Relaxed structures from a DFT study of an adlayer of CH3 on Ru/Si-terminated CsCl-type RuSi(110)

They can include metastable forms and reference structures, such as a clean host or a free molecule. Learned potentials proposed many of the starting structures, and made any amorphous part.

A slab (CH3Ru32Si32), relaxed in rev-vdW-DF2 with the first 32 atoms held:
68
Lattice="10.1525 0 0 -3.3842 9.5719 0 0 0 22.5" pbc="T T F"
Ru 0.846 1.196 6
Si 3.384 1.196 6
Ru 5.922 1.196 6
Si 8.46 1.196 6
Si 0 3.59 6
Ru 2.538 3.59 6
Si 5.076 3.59 6
Ru 7.614 3.59 6
Ru -0.846 5.982 6
Si 1.692 5.982 6
Ru 4.23 5.982 6
Si 6.768 5.982 6
Si -1.692 8.375 6
Ru 0.846 8.375 6
Si 3.384 8.375 6
Ru 5.922 8.375 6
Si 0 0 8.072
Ru 2.538 0 8.072
Si 5.076 0 8.072
Ru 7.614 0 8.072
Ru -0.846 2.393 8.072
Si 1.692 2.393 8.072
Ru 4.23 2.393 8.072
Si 6.768 2.393 8.072
Si -1.692 4.786 8.072
Ru 0.846 4.786 8.072
Si 3.384 4.786 8.072
Ru 5.922 4.786 8.072
Ru -2.538 7.179 8.072
Si 0 7.179 8.072
Ru 2.538 7.179 8.072
Si 5.076 7.179 8.072
Ru 0.846 1.197 10.086
Ru 5.92 1.196 10.093
Ru 2.541 3.591 10.094
Ru 7.615 3.589 10.085
Ru -0.846 5.986 10.093
Ru 4.204 6.002 10.106
Ru 0.874 8.356 10.108
Ru 5.922 8.373 10.093
Si 3.386 1.198 10.182
Si 8.463 1.2 10.178
Si -0.002 3.587 10.178
Si 5.075 3.587 10.181
Si 1.682 5.968 10.204
Si 6.77 5.984 10.181
Si -1.693 8.374 10.182
Si 3.394 8.39 10.205
Ru 2.537 0.001 12.116
Ru 7.63 0.022 12.127
Ru -0.846 2.393 12.122
Ru 4.231 2.393 12.135
Ru 0.832 4.765 12.127
Ru 5.921 4.787 12.114
Ru -2.538 7.178 12.135
Si 5.071 0.002 12.244
Si 3.389 4.782 12.243
Si -0.004 7.183 12.243
Ru 2.54 7.179 12.228
Si 5.081 7.175 12.244
Si 0.01 0.007 12.276
Si 1.689 2.382 12.277
Si 6.771 2.405 12.278
Si 8.45 4.779 12.278
C 2.621 7.139 14.425
H 3.426 6.481 14.775
H 1.663 6.771 14.812
H 2.802 8.155 14.795

A slab (CH3Ru32Si32), relaxed in rev-vdW-DF2 with the first 32 atoms held:
68
Lattice="10.1525 0 0 -3.3842 9.5719 0 0 0 22.5" pbc="T T F"
Ru 0.846 1.196 6
Si 3.384 1.196 6
Ru 5.922 1.196 6
Si 8.46 1.196 6
Si 0 3.59 6
Ru 2.538 3.59 6
Si 5.076 3.59 6
Ru 7.614 3.59 6
Ru -0.846 5.982 6
Si 1.692 5.982 6
Ru 4.23 5.982 6
Si 6.768 5.982 6
Si -1.692 8.375 6
Ru 0.846 8.375 6
Si 3.384 8.375 6
Ru 5.922 8.375 6
Si 0 0 8.072
Ru 2.538 0 8.072
Si 5.076 0 8.072
Ru 7.614 0 8.072
Ru -0.846 2.393 8.072
Si 1.692 2.393 8.072
Ru 4.23 2.393 8.072
Si 6.768 2.393 8.072
Si -1.692 4.786 8.072
Ru 0.846 4.786 8.072
Si 3.384 4.786 8.072
Ru 5.922 4.786 8.072
Ru -2.538 7.179 8.072
Si 0 7.179 8.072
Ru 2.538 7.179 8.072
Si 5.076 7.179 8.072
Ru -0.865 5.957 10.044
Ru 0.865 8.403 10.045
Ru 0.843 1.2 10.087
Ru 5.929 1.206 10.094
Ru 2.542 3.592 10.088
Ru 7.609 3.583 10.095
Ru 4.235 5.981 10.087
Ru 5.924 8.38 10.088
Si 3.385 1.194 10.179
Si 8.454 1.201 10.188
Si -0.002 3.593 10.18
Si 5.083 3.585 10.188
Si 1.662 6.005 10.197
Si 6.772 5.982 10.18
Si -1.661 8.355 10.197
Si 3.382 8.376 10.179
Ru -0.841 2.401 12.129
Ru 4.223 2.382 12.129
Ru 0.833 4.804 12.123
Ru 5.929 4.793 12.13
Ru -2.517 7.173 12.124
Ru 2.52 7.184 12.124
Ru -0.835 9.557 12.124
Ru 4.222 9.562 12.128
Si 10.14 0.009 12.226
Si 3.396 4.778 12.226
Si 1.691 2.395 12.271
Si 6.767 2.391 12.253
Si -1.651 4.844 12.274
Si 5.079 7.179 12.272
Si 1.647 9.508 12.282
Si 0.015 7.199 12.936
C -0.002 7.176 14.853
H 0.41 6.228 15.229
H -1.027 7.301 15.233
H 0.617 8.004 15.232

A slab (CH3Ru32Si32), relaxed in rev-vdW-DF2 with the first 32 atoms held:
68
Lattice="10.1525 0 0 -3.3842 9.5719 0 0 0 22.5" pbc="T T F"
Ru 0.846 1.196 6
Si 3.384 1.196 6
Ru 5.922 1.196 6
Si 8.46 1.196 6
Si 0 3.59 6
Ru 2.538 3.59 6
Si 5.076 3.59 6
Ru 7.614 3.59 6
Ru -0.846 5.982 6
Si 1.692 5.982 6
Ru 4.23 5.982 6
Si 6.768 5.982 6
Si -1.692 8.375 6
Ru 0.846 8.375 6
Si 3.384 8.375 6
Ru 5.922 8.375 6
Si 0 0 8.072
Ru 2.538 0 8.072
Si 5.076 0 8.072
Ru 7.614 0 8.072
Ru -0.846 2.393 8.072
Si 1.692 2.393 8.072
Ru 4.23 2.393 8.072
Si 6.768 2.393 8.072
Si -1.692 4.786 8.072
Ru 0.846 4.786 8.072
Si 3.384 4.786 8.072
Ru 5.922 4.786 8.072
Ru -2.538 7.179 8.072
Si 0 7.179 8.072
Ru 2.538 7.179 8.072
Si 5.076 7.179 8.072
Ru 0.865 1.175 10.104
Ru 5.938 1.205 10.065
Ru 2.529 3.588 10.078
Ru 7.617 3.599 10.088
Ru -0.845 5.982 10.093
Ru 4.235 5.98 10.079
Ru 0.83 8.385 10.107
Ru 5.923 8.376 10.103
Si 3.406 1.192 10.176
Si 8.453 1.192 10.178
Si -0.007 3.587 10.181
Si 5.086 3.601 10.168
Si 1.694 5.975 10.17
Si 6.772 5.985 10.178
Si -1.692 8.381 10.211
Si 3.378 8.384 10.187
Ru 7.582 0.012 12.14
Ru 4.245 2.423 12.083
Ru 9.29 2.376 12.117
Ru 0.85 4.772 12.127
Ru 5.929 4.803 12.125
Ru -2.531 7.163 12.134
Ru 2.527 7.16 12.112
Ru 2.538 0.074 12.176
Si 1.672 2.419 12.207
Si -0.009 7.148 12.192
Si 6.754 2.394 12.266
Si 3.385 4.783 12.289
Si 8.452 4.759 12.284
Si 5.065 7.185 12.257
Si 6.748 9.559 12.285
Si 1.691 9.515 12.536
C 4.075 0.048 14.231
H 2.939 0.081 14.225
H 4.375 0.955 14.774
H 0.937 8.717 14.809

A slab (CH3Ru32Si32), relaxed in rev-vdW-DF2 with the first 32 atoms held:
68
Lattice="10.1525 0 0 -3.3842 9.5719 0 0 0 22.5" pbc="T T F"
Ru 0.846 1.196 6
Si 3.384 1.196 6
Ru 5.922 1.196 6
Si 8.46 1.196 6
Si 0 3.59 6
Ru 2.538 3.59 6
Si 5.076 3.59 6
Ru 7.614 3.59 6
Ru -0.846 5.982 6
Si 1.692 5.982 6
Ru 4.23 5.982 6
Si 6.768 5.982 6
Si -1.692 8.375 6
Ru 0.846 8.375 6
Si 3.384 8.375 6
Ru 5.922 8.375 6
Si 0 0 8.072
Ru 2.538 0 8.072
Si 5.076 0 8.072
Ru 7.614 0 8.072
Ru -0.846 2.393 8.072
Si 1.692 2.393 8.072
Ru 4.23 2.393 8.072
Si 6.768 2.393 8.072
Si -1.692 4.786 8.072
Ru 0.846 4.786 8.072
Si 3.384 4.786 8.072
Ru 5.922 4.786 8.072
Ru -2.538 7.179 8.072
Si 0 7.179 8.072
Ru 2.538 7.179 8.072
Si 5.076 7.179 8.072
Ru 2.519 3.563 10.044
Ru 4.249 6.009 10.044
Ru 0.84 1.188 10.094
Ru 5.926 1.196 10.087
Ru 7.616 3.586 10.087
Ru -0.848 5.986 10.088
Ru 0.842 8.375 10.088
Ru 5.928 8.384 10.094
Si 3.383 1.199 10.18
Si 8.467 1.192 10.188
Si 0.003 3.589 10.179
Si 5.045 3.611 10.196
Si 1.722 5.961 10.198
Si 6.765 5.983 10.179
Si -1.699 8.38 10.188
Si 3.386 8.373 10.179
Ru 2.544 0.01 12.129
Ru -0.839 2.402 12.129
Ru 4.219 2.41 12.124
Ru 0.865 4.779 12.124
Ru 5.902 4.791 12.124
Ru 2.552 7.163 12.124
Ru 7.606 7.171 12.129
Ru 4.225 9.562 12.129
Si 6.781 2.384 12.227
Si -0.012 7.187 12.224
Si 0 0.001 12.253
Si 5.076 0.002 12.272
Si 1.736 2.454 12.278
Si 8.459 4.786 12.272
Si 5.033 7.117 12.277
Si 3.38 4.79 12.936
C 3.383 4.793 14.853
H 3.102 3.794 15.219
H 4.389 5.033 15.229
H 2.668 5.531 15.245

A slab (CH3Ru32Si32), relaxed in rev-vdW-DF2 with the first 32 atoms held:
68
Lattice="10.1525 0 0 -3.3842 9.5719 0 0 0 22.5" pbc="T T F"
Ru 0.846 1.196 6
Si 3.384 1.196 6
Ru 5.922 1.196 6
Si 8.46 1.196 6
Si 0 3.59 6
Ru 2.538 3.59 6
Si 5.076 3.59 6
Ru 7.614 3.59 6
Ru -0.846 5.982 6
Si 1.692 5.982 6
Ru 4.23 5.982 6
Si 6.768 5.982 6
Si -1.692 8.375 6
Ru 0.846 8.375 6
Si 3.384 8.375 6
Ru 5.922 8.375 6
Si 0 0 8.072
Ru 2.538 0 8.072
Si 5.076 0 8.072
Ru 7.614 0 8.072
Ru -0.846 2.393 8.072
Si 1.692 2.393 8.072
Ru 4.23 2.393 8.072
Si 6.768 2.393 8.072
Si -1.692 4.786 8.072
Ru 0.846 4.786 8.072
Si 3.384 4.786 8.072
Ru 5.922 4.786 8.072
Ru -2.538 7.179 8.072
Si 0 7.179 8.072
Ru 2.538 7.179 8.072
Si 5.076 7.179 8.072
Ru -0.865 5.955 10.044
Ru 0.865 8.402 10.044
Ru 0.842 1.196 10.088
Ru 5.928 1.204 10.094
Ru 2.541 3.588 10.087
Ru 7.608 3.581 10.094
Ru 4.232 5.979 10.087
Ru 5.921 8.379 10.088
Si 3.386 1.194 10.179
Si 8.454 1.201 10.188
Si -0.001 3.592 10.18
Si 5.083 3.585 10.188
Si 1.662 6.004 10.196
Si 6.772 5.982 10.179
Si -1.662 8.354 10.198
Si 3.381 8.376 10.18
Ru -0.841 2.403 12.129
Ru 4.224 2.384 12.129
Ru 0.836 4.804 12.124
Ru 5.929 4.795 12.129
Ru -2.518 7.172 12.124
Ru 2.519 7.183 12.124
Ru -0.832 9.557 12.124
Ru 4.223 9.564 12.129
Si 10.141 0.008 12.224
Si 3.397 4.777 12.227
Si 1.692 2.395 12.272
Si 6.768 2.393 12.253
Si -1.648 4.848 12.277
Si 5.075 7.179 12.272
Si 1.649 9.51 12.279
Si -0.002 7.186 12.936
C -0.001 7.179 14.853
H -0.009 6.142 15.221
H 0.912 7.672 15.222
H -0.879 7.708 15.25

A slab (C4H12Ru32Si32), relaxed in rev-vdW-DF2 with the first 32 atoms held:
80
Lattice="10.1525 0 0 -3.3842 9.5719 0 0 0 22.5" pbc="T T F"
Ru 0.846 1.196 6
Si 3.384 1.196 6
Ru 5.922 1.196 6
Si 8.46 1.196 6
Si 0 3.59 6
Ru 2.538 3.59 6
Si 5.076 3.59 6
Ru 7.614 3.59 6
Ru -0.846 5.982 6
Si 1.692 5.982 6
Ru 4.23 5.982 6
Si 6.768 5.982 6
Si -1.692 8.375 6
Ru 0.846 8.375 6
Si 3.384 8.375 6
Ru 5.922 8.375 6
Si 0 0 8.072
Ru 2.538 0 8.072
Si 5.076 0 8.072
Ru 7.614 0 8.072
Ru -0.846 2.393 8.072
Si 1.692 2.393 8.072
Ru 4.23 2.393 8.072
Si 6.768 2.393 8.072
Si -1.692 4.786 8.072
Ru 0.846 4.786 8.072
Si 3.384 4.786 8.072
Ru 5.922 4.786 8.072
Ru -2.538 7.179 8.072
Si 0 7.179 8.072
Ru 2.538 7.179 8.072
Si 5.076 7.179 8.072
Ru 0.847 1.196 10.116
Ru 5.921 1.197 10.099
Ru 2.537 3.59 10.1
Ru 7.615 3.589 10.116
Ru -0.847 5.983 10.099
Ru 4.231 5.982 10.116
Ru 0.847 8.375 10.116
Ru 5.922 8.376 10.1
Si 3.395 1.212 10.192
Si 8.45 1.181 10.192
Si 0.01 3.604 10.192
Si 5.066 3.575 10.192
Si 1.681 5.967 10.192
Si 6.779 5.998 10.192
Si -1.703 8.361 10.192
Si 3.395 8.39 10.192
Ru 7.614 0.001 12.134
Ru 4.23 2.395 12.134
Ru 0.845 4.787 12.134
Ru -2.538 7.181 12.134
Si 0.011 0.014 12.226
Ru 2.539 0.001 12.2
Ru -0.846 2.393 12.2
Si 1.683 2.379 12.224
Si 6.779 2.407 12.226
Si 3.395 4.8 12.226
Ru 5.923 4.787 12.2
Si 8.451 4.772 12.225
Si 0.01 7.193 12.226
Ru 2.538 7.179 12.2
Si 5.067 7.165 12.225
Si 1.683 9.558 12.225
C -0.781 2.353 14.401
C 5.989 4.747 14.401
C 2.603 7.138 14.401
C -0.78 9.533 14.401
H 2.745 0.981 14.78
H 0.05 1.73 14.755
H 8.432 1.939 14.787
H -0.644 3.374 14.78
H 6.819 4.123 14.754
H 5.049 4.333 14.787
H 6.126 5.767 14.78
H 3.437 6.519 14.754
H 1.665 6.719 14.787
H 2.734 8.159 14.781
H 0.049 8.906 14.754
H -1.721 9.122 14.788

A slab (C4H12Ru32Si32), relaxed in rev-vdW-DF2 with the first 32 atoms held:
80
Lattice="10.1525 0 0 -3.3842 9.5719 0 0 0 22.5" pbc="T T F"
Ru 0.846 1.196 6
Si 3.384 1.196 6
Ru 5.922 1.196 6
Si 8.46 1.196 6
Si 0 3.59 6
Ru 2.538 3.59 6
Si 5.076 3.59 6
Ru 7.614 3.59 6
Ru -0.846 5.982 6
Si 1.692 5.982 6
Ru 4.23 5.982 6
Si 6.768 5.982 6
Si -1.692 8.375 6
Ru 0.846 8.375 6
Si 3.384 8.375 6
Ru 5.922 8.375 6
Si 0 0 8.072
Ru 2.538 0 8.072
Si 5.076 0 8.072
Ru 7.614 0 8.072
Ru -0.846 2.393 8.072
Si 1.692 2.393 8.072
Ru 4.23 2.393 8.072
Si 6.768 2.393 8.072
Si -1.692 4.786 8.072
Ru 0.846 4.786 8.072
Si 3.384 4.786 8.072
Ru 5.922 4.786 8.072
Ru -2.538 7.179 8.072
Si 0 7.179 8.072
Ru 2.538 7.179 8.072
Si 5.076 7.179 8.072
Ru 0.824 1.201 10.134
Ru 5.884 1.225 10.088
Ru 2.534 3.591 10.113
Ru 7.627 3.583 10.105
Ru -0.839 5.972 10.122
Ru 4.223 5.975 10.092
Ru 5.953 8.338 10.081
Ru 0.849 8.367 10.082
Si 3.378 1.187 10.182
Si 8.462 1.178 10.173
Si -0.021 3.57 10.232
Si 5.084 3.61 10.193
Si 1.7 5.992 10.203
Si 6.764 5.977 10.19
Si -1.685 8.39 10.197
Si 3.383 8.363 10.156
Ru 2.576 0.011 12.119
Ru 5.929 4.814 12.127
Ru 2.548 7.194 12.131
Ru 4.198 9.539 12.059
Si 1.724 2.416 12.164
Ru 4.241 2.425 12.216
Si 6.732 2.367 12.197
Ru 9.207 2.374 12.18
Si -1.681 4.808 12.235
Ru 0.854 4.767 12.229
Si 3.383 4.803 12.223
Ru -2.515 7.209 12.218
Si 0.009 7.167 12.211
Si 5.093 0.015 12.276
Si 5.088 7.207 12.258
Si 6.769 9.556 12.469
C -0.289 0.868 14.201
H 9.438 1.919 14.215
C 4.394 2.436 14.411
C 0.908 4.725 14.419
C -2.429 7.266 14.419
H 0.673 0.948 14.73
H 9.147 0.276 14.787
H 5.096 1.673 14.771
H 3.401 2.229 14.831
H 4.734 3.421 14.757
H 1.75 4.117 14.776
H -0.028 4.297 14.801
H 1.025 5.745 14.806
H -1.999 6.332 14.802
H 6.714 7.383 14.832
H -1.803 8.103 14.758

A slab (C4H12Ru32Si32), relaxed in rev-vdW-DF2 with the first 32 atoms held:
80
Lattice="10.1525 0 0 -3.3842 9.5719 0 0 0 22.5" pbc="T T F"
Ru 0.846 1.196 6
Si 3.384 1.196 6
Ru 5.922 1.196 6
Si 8.46 1.196 6
Si 0 3.59 6
Ru 2.538 3.59 6
Si 5.076 3.59 6
Ru 7.614 3.59 6
Ru -0.846 5.982 6
Si 1.692 5.982 6
Ru 4.23 5.982 6
Si 6.768 5.982 6
Si -1.692 8.375 6
Ru 0.846 8.375 6
Si 3.384 8.375 6
Ru 5.922 8.375 6
Si 0 0 8.072
Ru 2.538 0 8.072
Si 5.076 0 8.072
Ru 7.614 0 8.072
Ru -0.846 2.393 8.072
Si 1.692 2.393 8.072
Ru 4.23 2.393 8.072
Si 6.768 2.393 8.072
Si -1.692 4.786 8.072
Ru 0.846 4.786 8.072
Si 3.384 4.786 8.072
Ru 5.922 4.786 8.072
Ru -2.538 7.179 8.072
Si 0 7.179 8.072
Ru 2.538 7.179 8.072
Si 5.076 7.179 8.072
Ru 0.855 1.191 10.117
Ru 5.894 1.215 10.116
Ru 2.565 3.569 10.116
Ru 7.651 3.561 10.1
Ru -0.844 5.98 10.09
Ru 4.191 6.007 10.1
Ru 0.838 8.382 10.117
Ru 5.919 8.376 10.09
Si 3.391 1.205 10.241
Si 8.456 1.183 10.189
Si 0.012 3.597 10.2
Si 5.089 3.607 10.2
Si 1.68 5.974 10.19
Si 6.766 5.98 10.163
Si -1.705 8.357 10.197
Si 3.387 8.39 10.2
Ru 7.62 0.007 12.127
Ru 0.851 4.793 12.127
Ru 5.949 4.823 12.095
Ru 7.594 7.15 12.121
Ru -0.824 2.388 12.224
Si 1.694 2.378 12.212
Si 6.784 2.419 12.22
Si 3.404 4.809 12.22
Si -0.008 7.175 12.218
Ru 2.526 7.199 12.224
Ru -0.871 9.536 12.225
Si 1.677 9.57 12.212
Si 6.767 9.564 12.218
Ru 4.261 2.437 12.259
Si 8.452 4.777 12.276
Si 5.07 7.167 12.276
C -0.787 2.459 14.424
C 4.357 2.571 14.446
C 2.566 7.269 14.424
C -0.973 9.403 14.404
H -1.56 8.533 14.725
H 1.946 0.743 14.8
H -0.462 1.49 14.825
H 4.818 1.656 14.837
H 3.338 2.661 14.839
H 8.364 2.687 14.808
H -0.092 3.239 14.76
H 4.947 3.438 14.768
H 3.026 6.354 14.816
H 1.546 7.354 14.819
H 3.154 8.135 14.757
H 0.045 9.319 14.804

A slab (C4H12Ru32Si32), relaxed in rev-vdW-DF2 with the first 32 atoms held:
80
Lattice="10.1525 0 0 -3.3842 9.5719 0 0 0 22.5" pbc="T T F"
Ru 0.846 1.196 6
Si 3.384 1.196 6
Ru 5.922 1.196 6
Si 8.46 1.196 6
Si 0 3.59 6
Ru 2.538 3.59 6
Si 5.076 3.59 6
Ru 7.614 3.59 6
Ru -0.846 5.982 6
Si 1.692 5.982 6
Ru 4.23 5.982 6
Si 6.768 5.982 6
Si -1.692 8.375 6
Ru 0.846 8.375 6
Si 3.384 8.375 6
Ru 5.922 8.375 6
Si 0 0 8.072
Ru 2.538 0 8.072
Si 5.076 0 8.072
Ru 7.614 0 8.072
Ru -0.846 2.393 8.072
Si 1.692 2.393 8.072
Ru 4.23 2.393 8.072
Si 6.768 2.393 8.072
Si -1.692 4.786 8.072
Ru 0.846 4.786 8.072
Si 3.384 4.786 8.072
Ru 5.922 4.786 8.072
Ru -2.538 7.179 8.072
Si 0 7.179 8.072
Ru 2.538 7.179 8.072
Si 5.076 7.179 8.072
Ru 0.847 1.196 10.117
Ru 5.922 1.197 10.1
Ru 2.538 3.59 10.1
Ru 7.615 3.589 10.117
Ru -0.846 5.983 10.1
Ru 4.231 5.982 10.117
Ru 0.847 8.375 10.117
Ru 5.922 8.376 10.1
Si 3.394 1.21 10.19
Si 8.451 1.183 10.19
Si 0.012 3.606 10.195
Si 5.064 3.573 10.195
Si 1.683 5.969 10.19
Si 6.778 5.996 10.19
Si -1.704 8.359 10.195
Si 3.396 8.392 10.195
Ru 7.62 0.009 12.135
Ru 4.223 2.385 12.135
Ru 0.851 4.795 12.135
Ru 7.608 7.17 12.135
Si 0.007 0.015 12.225
Ru -0.838 2.404 12.203
Si 1.686 2.378 12.224
Si 6.78 2.403 12.224
Si 3.391 4.801 12.225
Ru 5.915 4.775 12.203
Si 8.449 4.774 12.225
Si 0.012 7.189 12.224
Ru 2.546 7.19 12.203
Si 5.071 7.164 12.224
Ru -0.854 9.56 12.203
Si 1.68 9.561 12.225
C -0.758 2.42 14.402
C 5.926 4.693 14.402
C 2.627 7.205 14.402
C -0.843 9.478 14.402
H 2.36 0.909 14.806
H -0.096 1.626 14.77
H 8.388 2.256 14.806
H -0.378 3.389 14.751
H 5.138 4.014 14.751
H 6.894 4.332 14.77
H 5.746 5.697 14.806
H 3.291 6.413 14.77
H 1.62 7.038 14.806
H 3.004 8.175 14.752
H -1.629 8.797 14.751
H 0.126 9.119 14.77

A slab (C6H18Ru32Si32), relaxed in rev-vdW-DF2 with the first 32 atoms held:
88
Lattice="10.1525 0 0 -3.3842 9.5719 0 0 0 22.5" pbc="T T F"
Ru 0.846 1.196 6
Si 3.384 1.196 6
Ru 5.922 1.196 6
Si 8.46 1.196 6
Si 0 3.59 6
Ru 2.538 3.59 6
Si 5.076 3.59 6
Ru 7.614 3.59 6
Ru -0.846 5.982 6
Si 1.692 5.982 6
Ru 4.23 5.982 6
Si 6.768 5.982 6
Si -1.692 8.375 6
Ru 0.846 8.375 6
Si 3.384 8.375 6
Ru 5.922 8.375 6
Si 0 0 8.072
Ru 2.538 0 8.072
Si 5.076 0 8.072
Ru 7.614 0 8.072
Ru -0.846 2.393 8.072
Si 1.692 2.393 8.072
Ru 4.23 2.393 8.072
Si 6.768 2.393 8.072
Si -1.692 4.786 8.072
Ru 0.846 4.786 8.072
Si 3.384 4.786 8.072
Ru 5.922 4.786 8.072
Ru -2.538 7.179 8.072
Si 0 7.179 8.072
Ru 2.538 7.179 8.072
Si 5.076 7.179 8.072
Ru 0.849 1.2 10.118
Ru 5.881 1.226 10.112
Ru 2.538 3.59 10.13
Ru 7.614 3.59 10.116
Ru -0.805 5.953 10.112
Ru 4.228 5.979 10.118
Ru 0.846 8.375 10.116
Ru 5.922 8.375 10.082
Si 3.381 1.204 10.232
Si 8.447 1.186 10.181
Si 0.008 3.589 10.231
Si 5.069 3.59 10.231
Si 1.695 5.975 10.232
Si 6.782 5.993 10.181
Si -1.698 8.359 10.181
Si 3.39 8.392 10.181
Ru 7.607 0.005 12.104
Ru -2.531 7.174 12.104
Ru 9.263 2.335 12.214
Si 1.684 2.382 12.219
Si 6.76 2.42 12.207
Si -1.683 4.759 12.207
Si 3.392 4.797 12.219
Ru 5.965 4.844 12.214
Si 0.028 7.181 12.206
Ru 2.578 7.238 12.214
Si 5.085 7.191 12.215
Ru -0.886 9.513 12.214
Si 1.664 9.57 12.206
Si 6.76 9.56 12.215
Ru 4.213 2.405 12.266
Ru 0.864 4.774 12.266
C 9.027 2.122 14.39
C 4.048 2.517 14.441
C 1.028 4.663 14.441
C 6.201 5.057 14.39
C 2.7 7.525 14.39
C -1.007 9.226 14.39
H 8.265 1.383 14.674
H 6.964 5.795 14.674
H -1.448 8.26 14.677
H 3.14 8.49 14.677
H 1.75 0.451 14.811
H -0.165 1.797 14.812
H 3.093 2.119 14.794
H 8.755 3.097 14.811
H 4.164 3.544 14.797
H 0.908 3.637 14.797
H 6.472 4.081 14.811
H 1.985 5.057 14.794
H 5.241 5.382 14.812
H 3.326 6.727 14.811
H 1.689 7.454 14.811
H 0.003 9.297 14.811
H 4.862 1.903 14.853
H 0.217 5.28 14.853

A slab (C6H18Ru32Si32), relaxed in rev-vdW-DF2 with the first 32 atoms held:
88
Lattice="10.1525 0 0 -3.3842 9.5719 0 0 0 22.5" pbc="T T F"
Ru 0.846 1.196 6
Si 3.384 1.196 6
Ru 5.922 1.196 6
Si 8.46 1.196 6
Si 0 3.59 6
Ru 2.538 3.59 6
Si 5.076 3.59 6
Ru 7.614 3.59 6
Ru -0.846 5.982 6
Si 1.692 5.982 6
Ru 4.23 5.982 6
Si 6.768 5.982 6
Si -1.692 8.375 6
Ru 0.846 8.375 6
Si 3.384 8.375 6
Ru 5.922 8.375 6
Si 0 0 8.072
Ru 2.538 0 8.072
Si 5.076 0 8.072
Ru 7.614 0 8.072
Ru -0.846 2.393 8.072
Si 1.692 2.393 8.072
Ru 4.23 2.393 8.072
Si 6.768 2.393 8.072
Si -1.692 4.786 8.072
Ru 0.846 4.786 8.072
Si 3.384 4.786 8.072
Ru 5.922 4.786 8.072
Ru -2.538 7.179 8.072
Si 0 7.179 8.072
Ru 2.538 7.179 8.072
Si 5.076 7.179 8.072
Ru 4.216 5.956 10.025
Ru 5.935 8.409 10.034
Ru 0.843 1.208 10.13
Ru 5.879 1.209 10.137
Ru 2.514 3.592 10.116
Ru 7.656 3.558 10.1
Ru -0.809 5.947 10.1
Ru 0.809 8.406 10.119
Si 3.361 1.208 10.243
Si 8.449 1.172 10.222
Si 5.081 3.611 10.178
Si 1.702 5.99 10.193
Si 6.745 6.003 10.173
Si -1.709 8.362 10.189
Si 3.403 8.355 10.162
Si 0.005 3.577 10.257
Ru 5.933 4.828 12.093
Ru 2.612 7.168 12.08
Ru 7.579 7.154 12.1
Ru 4.246 9.443 12.123
Si 1.68 2.396 12.207
Si 6.756 2.415 12.171
Ru 4.218 2.486 12.222
Si -1.682 4.782 12.219
Si 3.434 4.88 12.221
Si -0.002 7.182 12.177
Ru -0.899 9.531 12.238
Si 6.697 9.491 12.235
Ru 9.263 2.352 12.264
Ru 0.867 4.827 12.256
Si 4.993 0.109 12.377
Si 5.136 7.133 12.931
C 2.537 9.288 14.057
H 3.656 9.428 14.13
C 9.206 2.225 14.442
C 4.236 2.704 14.408
C 0.954 4.967 14.435
C -1.029 9.321 14.415
H 2.337 8.28 14.459
H 3.544 3.487 14.746
H -1.684 8.488 14.704
H 5.523 0.462 14.764
H 1.942 0.68 14.828
H 8.502 1.452 14.779
H 3.908 1.748 14.832
H 0.051 1.979 14.829
H 5.238 2.956 14.779
H 8.897 3.195 14.85
H 1.267 3.996 14.841
H -0.04 5.214 14.829
H 1.665 5.737 14.765
H -0.038 9.14 14.849
C 5.1 7.079 14.851
H 5.697 6.22 15.194
H 4.082 6.966 15.252
H 5.546 7.997 15.267

A slab (C6H18Ru32Si32), relaxed in rev-vdW-DF2 with the first 32 atoms held:
88
Lattice="10.1525 0 0 -3.3842 9.5719 0 0 0 22.5" pbc="T T F"
Ru 0.846 1.196 6
Si 3.384 1.196 6
Ru 5.922 1.196 6
Si 8.46 1.196 6
Si 0 3.59 6
Ru 2.538 3.59 6
Si 5.076 3.59 6
Ru 7.614 3.59 6
Ru -0.846 5.982 6
Si 1.692 5.982 6
Ru 4.23 5.982 6
Si 6.768 5.982 6
Si -1.692 8.375 6
Ru 0.846 8.375 6
Si 3.384 8.375 6
Ru 5.922 8.375 6
Si 0 0 8.072
Ru 2.538 0 8.072
Si 5.076 0 8.072
Ru 7.614 0 8.072
Ru -0.846 2.393 8.072
Si 1.692 2.393 8.072
Ru 4.23 2.393 8.072
Si 6.768 2.393 8.072
Si -1.692 4.786 8.072
Ru 0.846 4.786 8.072
Si 3.384 4.786 8.072
Ru 5.922 4.786 8.072
Ru -2.538 7.179 8.072
Si 0 7.179 8.072
Ru 2.538 7.179 8.072
Si 5.076 7.179 8.072
Ru 0.855 1.192 10.122
Ru 5.888 1.218 10.101
Ru 2.529 3.594 10.122
Ru 7.648 3.568 10.101
Ru -0.832 5.977 10.124
Ru 4.194 6.007 10.102
Ru 0.832 8.382 10.124
Ru 5.959 8.351 10.102
Si 3.381 1.203 10.231
Si 8.458 1.179 10.182
Si 0.003 3.583 10.231
Si 5.079 3.607 10.182
Si 1.688 5.991 10.234
Si 6.766 5.966 10.183
Si -1.688 8.367 10.234
Si 3.386 8.392 10.183
Ru 5.921 4.789 12.096
Ru 4.232 9.569 12.096
Si 5.064 0.019 12.212
Ru 9.272 2.323 12.228
Si 1.692 2.393 12.215
Si 6.768 2.393 12.204
Ru 4.264 2.463 12.228
Si -1.68 4.766 12.212
Si 3.377 4.804 12.209
Ru 7.591 7.104 12.232
Si 0 7.179 12.227
Si 5.076 7.179 12.208
Ru 2.561 7.254 12.232
Si -3.377 9.553 12.209
Ru 2.529 0.008 12.25
Ru 0.855 4.778 12.25
C 2.471 0.058 14.428
C 9.129 2.012 14.403
C 4.41 2.771 14.403
C 0.912 4.727 14.428
C 7.464 6.796 14.41
C 2.692 7.56 14.41
H 8.397 1.24 14.681
H 5.143 3.542 14.682
H 6.997 5.842 14.692
H 3.161 8.514 14.692
H 2.521 1.09 14.787
H -0.046 1.718 14.805
H 4.72 1.813 14.84
H 8.819 2.968 14.841
H 3.433 3.064 14.807
H 0.865 3.695 14.787
H 1.826 5.204 14.792
H 0.045 5.276 14.824
H 3.297 6.745 14.827
H -1.678 6.836 14.835
H 1.682 7.522 14.836
H 6.859 7.611 14.827
H -0.048 9.079 14.824
H -1.829 9.156 14.792
